Relaxed structures: InAs/AlAs0.25Sb0.75 on AlSb(001)

Each layer is strained to the substrate's lattice, and an alloy is one quasirandom cell.

A superlattice of the two layers (Al24As30In24Sb18), relaxed in r2SCAN:
96
Lattice="8.7186 0 0 0 8.7186 0 0 0 35.7162" pbc="T T T"
In 0.032 4.287 0.646
In 0.002 0.067 0.697
In 4.328 4.366 0.735
In 4.361 8.713 0.792
As 2.156 0.009 2.244
As 6.566 0.011 2.24
As 2.155 4.349 2.233
As 6.562 4.351 2.173
In 2.177 2.181 3.749
In 6.543 2.198 3.727
In 2.153 6.537 3.727
In 6.567 6.523 3.707
As 4.365 2.184 5.232
As 8.714 2.185 5.242
As 4.365 6.534 5.195
As 8.714 6.534 5.249
In 8.716 0.002 6.74
In 0 4.357 6.746
In 4.36 4.369 6.726
In 4.362 8.71 6.719
As 2.185 4.361 8.237
As 6.534 4.361 8.235
As 2.185 8.717 8.236
As 6.534 8.717 8.234
In 2.182 2.182 9.741
In 6.537 2.18 9.734
In 2.18 6.536 9.743
In 6.538 6.538 9.735
As 4.364 2.185 11.242
As 8.714 2.185 11.244
As 4.364 6.534 11.239
As 8.713 6.534 11.24
In 4.361 -0.001 12.729
In 8.716 8.716 12.736
In 4.375 4.36 12.751
In 8.702 4.362 12.757
As 2.183 4.366 14.23
As 2.184 8.713 14.223
As 6.534 8.713 14.236
As 6.534 4.366 14.295
In 2.18 2.178 15.708
In 2.193 6.541 15.733
In 6.535 2.15 15.761
In 6.524 6.571 15.787
As 0.024 2.158 17.253
As 4.331 2.158 17.265
As 0.025 6.562 17.256
As 4.332 6.56 17.312
Al 4.344 4.337 18.525
Al 0.013 4.363 18.474
Al 4.251 0.024 18.607
Al 0.1 8.717 18.562
As 2.152 0.019 20.009
Sb 6.557 0.013 20
Sb 6.561 4.344 20.005
Sb 2.155 4.353 20.027
Al 2.166 6.655 21.415
Al 2.076 2.078 21.467
Al 6.656 2.171 21.549
Al 6.545 6.543 21.499
As 0.024 2.158 22.936
Sb 4.347 2.162 22.919
Sb 0.018 6.553 23
Sb 4.336 6.557 22.985
Al 0.001 0.132 24.407
Al 0.018 4.221 24.384
Al 4.361 0.035 24.493
Al 4.344 4.324 24.465
Sb 2.16 0.061 25.974
Sb 6.561 0.06 25.977
Sb 2.16 4.294 25.972
Sb 6.559 4.298 25.972
Al 2.163 6.537 27.397
Al 6.556 6.551 27.424
Al 2.179 2.178 27.593
Al 6.538 2.163 27.611
As 0.017 2.16 28.919
As 4.34 2.16 28.921
Sb 0.017 6.554 28.941
Sb 4.343 6.553 28.937
Al 0.009 4.237 30.294
Al 4.35 4.223 30.318
Al 0.097 0.118 30.37
Al 4.256 0.133 30.392
As 2.16 0.079 31.804
Sb 6.55 0.065 31.811
Sb 2.165 4.312 31.834
Sb 6.554 4.291 31.825
Al 6.535 6.546 33.25
Al 2.176 6.67 33.158
Al 2.078 2.081 33.334
Al 6.657 2.167 33.435
Sb 0.023 6.563 34.715
Sb 4.331 6.568 34.726
As 0.033 2.152 34.776
Sb 4.342 2.154 34.774
